Relaxed structures from a DFT study of interstitial H in amorphous InGaZnO4 of low density (5.53 g/cm³)

They can include metastable forms and reference structures, such as a clean host or a free molecule. Learned potentials proposed many of the starting structures, and made any amorphous part.

A periodic cell (Ga24HIn24O96Zn24, charge +1), relaxed in r2SCAN:
169
Lattice="13.1141 0 0 0 13.1141 0 0 0 13.1141" pbc="T T T"
Ga 7.228 3.436 0.047
Zn 6.411 7.482 0.005
O 5.447 3.037 0.324
In 9.401 6.279 0.426
O 11.799 9.879 0.402
O 11.966 0.47 0.482
O 11.439 5.92 0.541
O 7.812 1.693 0.621
Zn 0.614 10.146 0.58
O 2.142 2.32 0.728
O 3.483 5.36 0.661
Zn 1.881 4.212 0.873
O 6.032 12.195 0.909
O 3.727 8.331 1.04
O 6.532 9.247 1.008
Ga 4.75 9.939 1.05
O 8.136 4.646 1.099
In 7.713 11.029 1.123
O 2.23 12.328 1.284
O 6.061 6.53 1.714
Ga 4.239 6.712 1.676
Ga 2.592 0.933 1.825
O 9.767 0.496 1.945
O 4.428 1.071 2.101
Zn 4.66 3.105 2.091
O 9.319 7.574 2.146
In 10.752 9.163 2.081
O 9.429 10.684 2.19
Ga 11.588 0.702 2.27
Zn 12.276 5.804 2.31
Ga 8.328 1.54 2.412
O 12.375 7.764 2.384
O 1.251 9.819 2.359
O 0.837 4.669 2.509
O 4.242 10.783 2.633
Ga 2.434 11.169 2.729
O 11.75 2.463 2.86
Ga 7.565 4.535 2.92
In 7.291 7.797 2.93
In 5.436 12.584 2.996
O 1.608 1.302 3.294
Zn 0.482 2.81 3.335
O 8.847 3.111 3.255
O 6.034 3.693 3.333
O 3.345 6.558 3.305
O 6.964 11.172 3.281
O 7.11 0.783 3.544
O 3.325 3.672 3.527
Ga 0.171 8.915 3.513
O 12.345 12.773 3.522
Ga 2.248 5.127 3.656
O 11.17 5.17 3.845
Zn 9.815 6.586 3.815
Ga 10.552 3.419 3.855
O 7.975 5.989 3.909
O 5.507 8.281 3.914
O 11.709 9.86 3.989
Zn 8.762 10.937 4.011
O 2.027 11.617 4.443
O 8.07 9.093 4.523
Ga 4.469 7.051 4.69
Ga 11.542 11.581 4.651
In 6.057 10.054 4.793
In 0.943 0.232 4.948
In 4.784 3.589 5.058
O 0.484 8.152 5.133
Ga 6.766 1.09 5.301
O 4.979 11.813 5.313
O 9.843 11.882 5.251
O 4.942 1.536 5.394
O 0.301 2.229 5.394
O 1.691 5.511 5.367
O 5.114 5.606 5.639
O 10.321 7.255 5.566
O 10.464 3.293 5.713
O 3.46 8.04 5.85
Ga 1.806 7.271 6.027
Zn 3.115 11.605 5.983
O 12.644 12.16 6.042
Zn 11.91 8.185 6.146
Zn 8.784 8.381 6.147
O 7.174 2.695 6.151
Zn 1.331 3.727 6.215
In 11.006 5.333 6.364
O 7.35 12.905 6.504
Zn 3.587 1.298 6.791
O 3.111 3.246 6.779
O 2.13 0.097 6.88
In 12.006 2.145 6.932
O 6.095 9.72 6.878
O 12.693 4.191 7.103
In 8.894 2.918 7.237
Zn 4.401 8.862 7.346
In 9.223 12.307 7.258
O 7.643 7.276 7.407
In 5.691 11.898 7.449
In 5.903 5.971 7.5
O 12.358 9.569 7.466
O 9.123 9.893 7.475
O 10.165 1.309 7.584
O 3.619 10.631 7.616
O 9.429 4.865 7.717
O 11.872 6.79 7.704
Ga 12.652 11.452 7.693
Zn 6.087 2.135 7.751
O 1.465 7.351 7.808
H 13.08 9.079 7.897
Zn 0.342 5.729 8.066
O 4.961 0.659 8.197
O 5.386 3.977 8.212
O 10.985 11.763 8.404
O 12.659 1.018 8.584
Ga 8.628 6.219 8.625
O 4.625 7.312 8.58
In 7.392 9.434 8.562
In 3.368 3.792 8.858
Zn 10.504 9.903 8.94
O 0.857 11.404 8.948
O 7.559 2.636 8.966
In 1.482 0.444 9.18
O 1.588 4.808 9.187
Zn 2.725 7.442 9.22
Ga 2.663 10.806 9.155
O 6.498 11.197 9.233
O 7.003 5.678 9.417
O 8.728 13.024 9.362
In 10.826 0.446 9.632
Zn 11.616 7.357 9.559
O 2.892 1.981 9.717
O 9.675 7.197 9.707
Ga 6.397 4.012 9.979
O 2.401 9.248 10.098
O 3.099 12.29 10.075
Zn 4.68 0.363 10.188
Zn 5.759 7.108 10.254
O 7.057 8.445 10.295
O 11.883 9.24 10.32
Ga 7.997 1.53 10.424
O 9.125 9.968 10.414
Zn 7.802 11.765 10.59
O 4.598 4.377 10.652
Zn 0.539 9.864 10.797
Ga 1.103 5.436 10.856
O 12.659 6.348 10.885
O 2.567 6.621 11.034
O 6.539 0.531 11.091
Ga 8.733 8.096 11.07
O 0.768 0.912 11.2
O 9.726 1.568 11.173
O 11.351 12.322 11.34
O 7.408 3.314 11.356
In 2.371 2.114 11.785
Ga 3.823 5.44 11.944
O 4.887 7.059 11.945
In 10.557 10.393 11.899
O 1.876 4.219 11.987
O 3.867 0.628 12.11
In 3.037 8.485 12.136
O 0.927 11.341 12.149
O 7.932 6.79 12.206
Ga 12.938 12.842 12.201
Zn 2.904 11.998 12.307
O 10.133 8.2 12.396
O 0.925 8.583 12.472
O 8.795 11.715 12.502
In 12.2 7.597 12.599
O 3.92 10.369 12.559
In 9.856 0.424 12.901
In 5.699 0.909 13.103

A periodic cell (Ga24HIn24O96Zn24, charge +1), relaxed in HSE06:
169
Lattice="13.1141 0 0 0 13.1141 0 0 0 13.1141" pbc="T T T"
Ga 7.284 3.407 0.064
O 5.526 2.965 0.394
O 11.933 0.541 0.455
O 11.414 5.798 0.504
In 9.407 6.251 0.49
O 11.724 10.291 0.524
O 7.931 1.698 0.61
O 3.516 5.34 0.624
Zn 0.533 10.19 0.58
O 2.222 2.319 0.72
Zn 1.9 4.198 0.846
O 6.47 9.317 0.934
O 6.083 12.295 0.932
O 3.677 8.287 1.017
Ga 4.685 9.893 1.045
O 8.129 4.645 1.128
In 7.682 11.044 1.093
O 2.197 12.339 1.274
O 6.079 6.594 1.699
Ga 4.257 6.689 1.653
Ga 2.565 0.928 1.842
O 9.769 0.432 1.975
In 10.725 9.178 1.966
O 4.377 1.039 2.193
Zn 4.689 3.019 2.15
O 9.327 7.556 2.174
O 12.373 7.775 2.196
O 9.307 10.577 2.194
Ga 11.584 0.682 2.261
Zn 12.275 5.782 2.271
O 1.249 9.813 2.334
Ga 8.358 1.502 2.424
O 0.858 4.668 2.487
O 4.216 10.795 2.593
Ga 2.409 11.175 2.712
O 11.716 2.432 2.894
Ga 7.575 4.497 2.955
In 7.308 7.761 2.985
In 5.438 12.571 2.98
O 1.533 1.301 3.269
Zn 0.441 2.823 3.325
O 8.848 3.082 3.273
O 3.389 6.509 3.287
O 6.923 11.161 3.312
O 6.015 3.725 3.377
Ga 0.132 8.881 3.419
O 7.098 0.796 3.54
O 12.336 12.745 3.504
O 3.312 3.642 3.564
Ga 2.26 5.109 3.644
O 11.166 5.164 3.764
Zn 9.825 6.567 3.842
Ga 10.547 3.433 3.873
O 7.983 5.96 3.924
O 5.513 8.274 3.921
O 11.686 9.822 3.917
Zn 8.736 10.891 4.013
O 2.041 11.653 4.42
O 8.042 9.061 4.566
Ga 11.544 11.536 4.613
Ga 4.475 7.038 4.685
In 6.04 10.042 4.812
In 0.918 0.23 4.934
O 0.452 8.064 5.016
In 4.755 3.606 5.085
O 9.853 11.819 5.246
Ga 6.798 1.1 5.302
O 0.289 2.228 5.41
O 1.71 5.503 5.352
O 4.97 11.791 5.358
O 4.993 1.584 5.481
O 10.321 7.213 5.601
O 10.469 3.368 5.739
O 5.113 5.614 5.67
O 3.445 8.041 5.807
Ga 1.794 7.278 5.972
Zn 3.095 11.613 5.99
O 12.649 12.118 6.003
Zn 11.927 8.162 6.114
O 7.246 2.676 6.166
Zn 1.338 3.724 6.206
Zn 8.78 8.349 6.181
In 10.986 5.34 6.472
O 7.367 12.889 6.49
Zn 3.581 1.292 6.814
O 3.113 3.246 6.794
O 2.114 0.107 6.86
O 6.078 9.697 6.891
In 12.019 2.176 6.952
O 12.711 4.203 7.132
In 9.247 12.33 7.227
In 8.913 2.933 7.281
Zn 4.363 8.858 7.326
O 7.65 7.229 7.441
O 12.448 9.546 7.388
In 5.704 11.901 7.439
In 5.901 5.972 7.526
O 9.117 9.863 7.514
O 10.182 1.325 7.554
O 3.584 10.613 7.624
Ga 12.657 11.408 7.65
Zn 6.094 2.142 7.728
O 11.891 6.801 7.717
O 9.44 4.857 7.826
O 1.47 7.398 7.754
H 0.05 9.052 7.818
Zn 0.378 5.759 8.047
O 4.977 0.651 8.204
O 5.388 3.983 8.227
O 10.997 11.768 8.355
O 12.65 1.075 8.612
O 4.612 7.316 8.579
In 7.371 9.439 8.555
Ga 8.616 6.221 8.709
In 3.381 3.773 8.86
O 0.844 11.425 8.922
O 7.549 2.642 8.978
Zn 10.473 9.952 8.973
In 1.452 0.44 9.195
O 1.692 4.918 9.162
Zn 2.697 7.425 9.217
Ga 2.631 10.798 9.154
O 6.508 11.204 9.222
O 8.752 13.026 9.33
O 6.982 5.678 9.458
In 10.834 0.449 9.616
Zn 11.632 7.39 9.559
O 2.845 1.989 9.704
O 9.701 7.171 9.78
Ga 6.39 4.007 9.997
O 2.352 9.24 10.103
O 3.075 12.282 10.065
Zn 4.676 0.328 10.171
Zn 5.767 7.167 10.238
O 7.132 8.428 10.273
O 11.867 9.272 10.256
Ga 8.014 1.536 10.413
O 9.152 9.978 10.502
Zn 7.817 11.789 10.585
O 4.591 4.351 10.674
Ga 1.13 5.406 10.846
O 12.687 6.316 10.849
Zn 0.493 9.895 10.789
O 6.566 0.528 11.075
O 2.564 6.631 11.082
Ga 8.811 8.143 11.112
O 0.781 0.904 11.216
O 9.732 1.568 11.151
O 11.367 12.344 11.292
O 7.404 3.315 11.37
In 2.373 2.101 11.781
Ga 3.88 5.487 11.93
O 4.916 7.083 11.93
In 10.591 10.457 11.934
O 1.801 4.17 11.978
O 3.889 0.625 12.079
In 2.945 8.497 12.146
O 0.904 11.358 12.13
Ga 12.911 12.858 12.206
O 8.018 6.908 12.282
Zn 2.874 12.007 12.304
O 10.283 8.258 12.489
O 0.818 8.598 12.483
O 8.792 11.767 12.508
In 12.234 7.436 12.602
O 3.849 10.35 12.569
In 9.825 0.474 12.915
In 5.721 0.914 13.046
Zn 6.424 7.551 13.108

A periodic cell (Ga24HIn24O96Zn24, charge -1), relaxed in r2SCAN:
169
Lattice="13.1141 0 0 0 13.1141 0 0 0 13.1141" pbc="T T T"
Ga 7.274 3.453 0.016
O 5.497 3.051 0.33
In 9.425 6.317 0.395
O 11.853 9.849 0.398
O 12 0.442 0.49
O 11.477 6.031 0.484
O 7.857 1.704 0.575
Zn 0.671 10.09 0.602
O 2.103 2.299 0.695
O 3.523 5.357 0.67
Zn 1.921 4.197 0.879
O 6.061 12.24 0.873
O 3.755 8.33 1.033
O 6.546 9.26 0.966
Ga 4.764 9.932 1.024
O 8.18 4.66 1.082
In 7.728 11.037 1.07
O 2.251 12.311 1.285
O 6.104 6.538 1.7
Ga 4.279 6.717 1.67
Ga 2.584 0.931 1.803
O 9.784 0.482 1.916
O 4.421 1.091 2.067
Zn 4.696 3.109 2.091
O 9.337 7.58 2.134
In 10.785 9.155 2.053
O 9.442 10.672 2.135
Ga 11.599 0.703 2.269
Zn 12.306 5.83 2.25
Ga 8.348 1.539 2.365
O 1.264 9.798 2.415
O 0.851 4.666 2.483
O 12.363 7.751 2.518
O 4.274 10.779 2.612
Ga 2.457 11.156 2.726
O 11.755 2.478 2.816
Ga 7.604 4.544 2.901
In 7.322 7.777 2.943
In 5.444 12.615 2.958
O 8.866 3.103 3.22
O 6.994 11.206 3.222
O 1.597 1.288 3.277
Zn 0.487 2.806 3.317
O 6.056 3.735 3.323
O 3.386 6.553 3.297
O 7.116 0.813 3.498
O 3.348 3.68 3.506
Ga 2.268 5.132 3.622
Ga 0.159 8.931 3.599
O 12.313 12.83 3.591
Ga 10.566 3.444 3.819
O 11.187 5.182 3.783
Zn 9.879 6.64 3.818
O 8.04 5.984 3.898
O 5.51 8.273 3.891
O 11.7 9.912 3.927
Zn 8.79 10.938 3.96
O 2.057 11.655 4.421
O 8.072 9.108 4.479
Ga 4.492 7.042 4.702
In 6.041 10.089 4.694
Ga 11.544 11.574 4.686
In 0.918 0.221 4.958
In 4.811 3.615 5.061
O 4.992 11.874 5.214
O 9.834 11.914 5.216
Ga 6.747 1.123 5.253
O 4.928 1.548 5.314
O 1.655 5.518 5.304
O 0.495 8.254 5.259
O 0.281 2.214 5.366
O 5.18 5.621 5.645
O 10.344 7.298 5.587
O 10.448 3.328 5.674
O 3.441 7.997 5.854
Zn 3.145 11.706 5.951
O 7.154 2.712 6.117
Ga 1.78 7.227 6.071
Zn 8.771 8.41 6.126
O 12.724 11.978 6.058
Zn 1.338 3.728 6.172
In 10.997 5.358 6.34
Zn 11.967 8.189 6.349
O 7.339 12.965 6.477
O 3.125 3.26 6.712
Zn 3.608 1.345 6.765
O 6.02 9.799 6.762
O 2.124 0.161 6.862
In 11.991 2.181 6.917
O 12.694 4.193 7.008
In 8.881 2.959 7.193
In 9.196 12.332 7.224
Zn 4.33 8.971 7.258
O 7.564 7.357 7.409
O 8.886 10.017 7.381
In 5.713 11.912 7.406
O 10.149 1.338 7.539
O 3.588 10.725 7.576
O 9.379 4.918 7.66
In 5.584 5.968 7.653
O 11.899 6.694 7.721
O 11.939 9.484 7.711
Ga 12.58 11.206 7.702
Zn 6.155 2.082 7.775
O 1.53 7.162 7.854
O 4.96 0.64 8.134
Zn 0.328 5.619 8.153
H 3.664 5.654 8.177
O 5.443 3.84 8.274
O 10.956 11.845 8.372
In 7.205 9.33 8.474
O 12.65 1.162 8.618
Ga 8.564 6.267 8.565
O 4.815 7.716 8.684
Zn 10.339 9.916 8.736
In 3.34 3.881 8.823
O 7.651 2.628 8.945
O 0.825 11.403 8.923
In 1.453 0.467 9.123
Ga 2.634 10.831 9.124
Zn 2.868 7.43 9.165
O 6.498 11.169 9.188
O 1.366 4.505 9.29
O 6.942 5.718 9.404
O 8.712 13.039 9.355
Zn 11.674 7.519 9.451
In 10.838 0.473 9.597
O 9.675 7.24 9.628
O 2.94 1.988 9.669
Ga 6.397 4.001 9.978
Zn 4.608 0.466 10.134
O 2.443 9.256 10.067
O 3.067 12.315 10.051
Zn 5.87 7.172 10.345
O 9.255 9.999 10.333
Ga 8.009 1.511 10.399
O 7.108 8.577 10.383
Zn 7.92 11.621 10.463
O 12.001 9.111 10.635
O 4.619 4.335 10.698
Ga 1.091 5.419 10.848
O 12.661 6.351 10.806
Zn 0.64 9.843 10.81
O 6.452 0.673 11.028
O 2.598 6.58 10.958
Ga 8.781 8.113 11.035
O 0.781 0.91 11.177
O 9.741 1.563 11.159
O 7.471 3.366 11.33
O 11.378 12.346 11.333
In 2.367 2.146 11.735
Ga 3.824 5.418 11.937
In 10.629 10.399 11.868
O 1.914 4.248 12.017
O 4.895 7.059 11.966
O 3.837 0.645 12.109
O 7.944 6.749 12.144
In 3.09 8.46 12.101
O 0.955 11.329 12.169
Ga 12.975 12.835 12.194
Zn 2.921 12 12.27
In 12.204 7.682 12.424
O 10.051 8.27 12.431
O 8.817 11.698 12.446
O 1.032 8.538 12.534
O 3.938 10.368 12.538
In 9.889 0.4 12.867
In 5.698 0.938 13.045
Zn 6.467 7.486 13.11

A periodic cell (Ga24HIn24O96Zn24, charge -1), relaxed in HSE06:
169
Lattice="13.1141 0 0 0 13.1141 0 0 0 13.1141" pbc="T T T"
Ga 7.323 3.438 0.019
O 5.565 2.999 0.373
In 9.409 6.329 0.407
O 11.831 9.851 0.397
O 11.961 0.455 0.467
O 11.452 6.053 0.467
O 7.954 1.711 0.559
Zn 0.646 10.093 0.612
O 2.122 2.289 0.699
O 3.55 5.356 0.653
Zn 1.951 4.188 0.874
O 6.505 9.319 0.88
O 6.128 12.318 0.886
O 3.732 8.312 1.029
Ga 4.728 9.911 1.014
In 7.719 11.031 1.045
O 8.187 4.662 1.098
O 2.225 12.323 1.291
O 6.119 6.599 1.7
Ga 4.293 6.712 1.661
Ga 2.576 0.93 1.822
O 9.783 0.436 1.933
In 10.774 9.148 2.044
O 4.4 1.066 2.113
Zn 4.742 3.048 2.131
O 9.332 7.573 2.149
O 9.411 10.634 2.11
Zn 12.314 5.83 2.216
Ga 11.592 0.692 2.257
Ga 8.366 1.51 2.368
O 1.257 9.804 2.423
O 0.875 4.669 2.47
O 12.351 7.756 2.51
O 4.261 10.798 2.575
Ga 2.446 11.165 2.723
O 11.741 2.457 2.823
Ga 7.633 4.51 2.92
In 5.46 12.6 2.939
In 7.343 7.73 3.005
O 8.877 3.073 3.225
O 6.982 11.187 3.219
O 1.591 1.307 3.288
Zn 0.467 2.81 3.301
O 3.426 6.532 3.296
O 6.066 3.754 3.352
O 7.111 0.815 3.495
O 3.363 3.68 3.517
Ga 2.285 5.129 3.611
Ga 0.144 8.929 3.591
O 12.33 12.822 3.563
O 11.192 5.164 3.711
Ga 10.571 3.445 3.824
Zn 9.913 6.619 3.824
O 8.07 5.952 3.913
O 5.541 8.268 3.927
O 11.694 9.921 3.904
Zn 8.795 10.934 3.935
O 2.072 11.681 4.412
O 8.087 9.102 4.489
Ga 4.507 7.036 4.71
In 6.069 10.088 4.712
Ga 11.55 11.583 4.66
In 0.921 0.229 4.952
In 4.801 3.62 5.066
O 0.499 8.241 5.243
O 5.005 11.86 5.225
O 9.841 11.921 5.19
Ga 6.761 1.125 5.253
O 1.667 5.515 5.286
O 4.954 1.577 5.355
O 0.266 2.21 5.379
O 10.375 7.272 5.599
O 10.453 3.375 5.681
O 5.182 5.614 5.668
O 3.45 7.987 5.849
Ga 1.791 7.223 6.048
Zn 3.15 11.71 5.953
O 12.725 11.99 6.03
O 7.194 2.692 6.129
Zn 8.806 8.412 6.134
Zn 1.336 3.726 6.157
In 10.982 5.363 6.404
Zn 12 8.177 6.379
O 7.35 12.957 6.469
O 3.114 3.26 6.729
O 2.125 0.166 6.849
Zn 3.61 1.348 6.781
O 6.029 9.803 6.771
In 11.999 2.199 6.931
O 12.693 4.202 7.013
In 8.893 2.97 7.207
In 9.213 12.343 7.195
Zn 4.341 8.971 7.256
O 7.608 7.403 7.425
O 8.911 10.052 7.372
In 5.729 11.911 7.399
O 10.162 1.361 7.524
O 3.577 10.713 7.58
O 9.366 4.92 7.694
In 5.494 5.915 7.686
O 11.947 9.515 7.691
Ga 12.583 11.228 7.673
Zn 6.172 2.073 7.772
O 11.901 6.695 7.754
O 1.537 7.148 7.826
O 4.971 0.626 8.133
Zn 0.342 5.619 8.154
H 3.622 5.612 8.167
O 5.417 3.803 8.304
O 10.964 11.877 8.341
In 7.249 9.351 8.458
O 12.645 1.181 8.631
Ga 8.532 6.274 8.575
O 4.763 7.685 8.671
Zn 10.361 9.951 8.731
In 3.318 3.85 8.842
O 7.657 2.642 8.947
O 0.822 11.429 8.895
In 1.434 0.465 9.134
Ga 2.614 10.835 9.115
Zn 2.819 7.45 9.183
O 6.516 11.17 9.17
O 1.367 4.511 9.307
O 8.723 13.053 9.334
O 6.896 5.72 9.373
Zn 11.638 7.463 9.501
In 10.836 0.475 9.591
O 2.914 1.975 9.681
O 9.658 7.197 9.665
Ga 6.386 4.003 9.988
Zn 4.592 0.456 10.123
O 2.412 9.269 10.07
O 3.045 12.312 10.05
Zn 5.846 7.217 10.316
O 9.265 10 10.324
Ga 8.02 1.517 10.383
O 7.123 8.578 10.353
Zn 7.945 11.624 10.437
O 11.986 9.098 10.641
O 4.612 4.34 10.709
O 12.659 6.335 10.842
Zn 0.619 9.841 10.832
Ga 1.081 5.4 10.87
O 6.457 0.696 11.012
O 2.575 6.582 10.977
Ga 8.778 8.111 11.039
O 9.744 1.554 11.148
O 0.775 0.905 11.187
O 7.47 3.383 11.332
O 11.373 12.333 11.305
In 2.352 2.129 11.747
Ga 3.831 5.446 11.926
O 4.881 7.089 11.947
In 10.618 10.404 11.868
O 1.905 4.227 12.02
O 3.841 0.645 12.102
In 3.058 8.46 12.11
O 7.942 6.767 12.161
O 0.925 11.337 12.177
Ga 12.944 12.838 12.183
Zn 2.894 12.005 12.275
In 12.184 7.692 12.425
O 10.037 8.289 12.435
O 8.827 11.707 12.443
O 1.009 8.54 12.541
O 3.889 10.361 12.544
In 9.855 0.421 12.874
In 5.71 0.942 13.004
Zn 6.46 7.531 13.097

A periodic cell (Ga24HIn24O96Zn24, charge +1), relaxed in r2SCAN:
169
Lattice="13.1141 0 0 0 13.1141 0 0 0 13.1141" pbc="T T T"
Zn 6.389 7.518 0.026
Ga 7.197 3.445 0.057
O 5.403 3.063 0.308
O 12.021 0.557 0.458
In 9.463 6.236 0.503
Zn 0.583 10.249 0.529
O 11.774 10.445 0.509
O 7.749 1.712 0.639
O 11.441 5.657 0.627
O 2.113 2.278 0.717
O 3.476 5.379 0.679
Zn 1.932 4.164 0.895
O 6.016 12.198 0.897
O 3.742 8.336 1.033
O 6.525 9.27 1.009
Ga 4.75 9.961 1.037
O 8.11 4.661 1.102
In 7.708 11.055 1.083
O 2.211 12.324 1.259
O 6.069 6.543 1.73
Ga 4.25 6.722 1.686
Ga 2.581 0.915 1.832
In 10.706 9.16 1.772
O 9.779 0.504 1.884
O 4.424 1.065 2.094
Zn 4.681 3.086 2.105
O 12.425 7.75 2.092
Ga 11.598 0.719 2.24
O 9.348 7.551 2.203
O 9.364 10.611 2.18
O 1.296 9.819 2.267
Ga 8.343 1.541 2.39
Zn 12.268 5.714 2.38
O 0.853 4.641 2.514
O 4.247 10.798 2.622
Ga 2.443 11.178 2.706
O 11.75 2.47 2.89
Ga 7.574 4.538 2.932
In 7.294 7.805 2.945
In 5.45 12.591 2.997
O 8.867 3.116 3.243
O 1.621 1.281 3.323
O 6.047 3.691 3.344
O 3.345 6.564 3.305
Ga 0.2 8.859 3.313
O 6.959 11.169 3.292
Zn 0.491 2.782 3.351
O 7.138 0.785 3.541
O 3.346 3.663 3.528
O 12.331 12.791 3.518
Ga 2.271 5.115 3.642
Ga 10.554 3.431 3.882
O 11.162 5.202 3.914
O 7.967 5.985 3.94
Zn 9.788 6.626 3.889
O 5.505 8.288 3.931
O 11.721 9.787 3.913
Zn 8.761 10.894 3.997
O 2.04 11.618 4.417
O 8.067 9.068 4.556
Ga 11.556 11.55 4.599
Ga 4.448 7.071 4.704
In 6.06 10.061 4.81
O 0.437 8.073 4.942
In 0.924 0.202 4.974
In 4.802 3.605 5.072
O 9.87 11.805 5.238
Ga 6.797 1.095 5.299
O 1.689 5.5 5.334
O 4.978 11.817 5.325
O 4.973 1.55 5.389
O 0.3 2.223 5.417
O 10.369 7.309 5.626
Zn 11.763 8.699 5.646
O 10.468 3.341 5.735
O 5.117 5.633 5.653
O 3.397 8.07 5.817
Ga 1.739 7.281 5.958
Zn 3.108 11.59 5.968
O 12.715 11.957 5.996
O 7.206 2.701 6.153
Zn 1.349 3.732 6.181
Zn 8.766 8.412 6.209
In 11.029 5.416 6.356
O 7.366 12.896 6.496
Zn 3.602 1.291 6.762
O 3.122 3.247 6.766
O 2.132 0.106 6.867
In 11.996 2.208 6.944
O 6.074 9.708 6.898
O 12.687 4.284 7.048
In 8.915 2.955 7.25
Zn 4.365 8.855 7.316
In 9.238 12.282 7.257
O 11.984 9.396 7.389
In 5.695 11.904 7.448
In 5.937 5.984 7.507
O 7.695 7.282 7.478
O 9.01 9.962 7.494
O 10.164 1.319 7.557
O 3.606 10.625 7.599
Ga 12.601 11.13 7.617
Zn 6.118 2.139 7.746
O 9.484 4.909 7.739
H 12.111 7.7 7.733
O 1.496 7.229 7.751
O 11.86 6.784 8.027
Zn 0.398 5.68 8.097
O 4.978 0.672 8.175
O 5.405 3.986 8.195
O 11.014 11.77 8.384
O 12.66 1.186 8.627
O 4.627 7.317 8.564
In 7.335 9.463 8.614
Ga 8.66 6.213 8.707
In 3.392 3.756 8.85
Zn 10.525 9.836 8.83
O 0.824 11.348 8.858
O 7.579 2.669 8.972
In 1.436 0.414 9.123
Ga 2.618 10.787 9.116
O 1.574 4.698 9.224
Zn 2.712 7.446 9.192
O 6.461 11.23 9.274
O 7.005 5.686 9.445
O 8.734 13.037 9.359
In 10.846 0.455 9.588
O 2.923 1.935 9.696
O 9.681 7.063 9.923
Zn 11.597 7.359 9.932
Ga 6.4 4.014 9.981
O 3.061 12.278 10.029
Zn 4.621 0.409 10.146
O 2.404 9.226 10.088
Zn 5.72 7.112 10.246
O 7.034 8.438 10.328
O 11.899 9.275 10.328
Ga 8.025 1.569 10.434
O 9.22 9.845 10.447
O 4.609 4.369 10.638
Zn 7.718 11.893 10.628
Zn 0.557 9.831 10.769
Ga 1.159 5.377 10.874
O 2.583 6.613 11.017
O 6.54 0.577 11.075
O 12.704 6.237 11.066
Ga 8.719 8.142 11.108
O 0.777 0.905 11.163
O 9.746 1.591 11.163
O 11.358 12.377 11.326
O 7.417 3.347 11.369
In 2.374 2.08 11.767
In 10.682 10.389 11.845
O 1.987 4.196 11.998
Ga 3.833 5.402 11.959
O 4.905 7.021 11.959
O 3.879 0.609 12.081
In 3.029 8.474 12.143
O 0.96 11.357 12.06
Zn 2.915 11.982 12.231
Ga 12.958 12.852 12.194
O 8.041 6.983 12.363
O 8.77 11.726 12.44
O 0.905 8.599 12.509
O 3.922 10.357 12.537
O 10.445 8.217 12.7
In 9.932 0.379 12.841
In 12.404 7.345 12.877
In 5.692 0.919 13.093
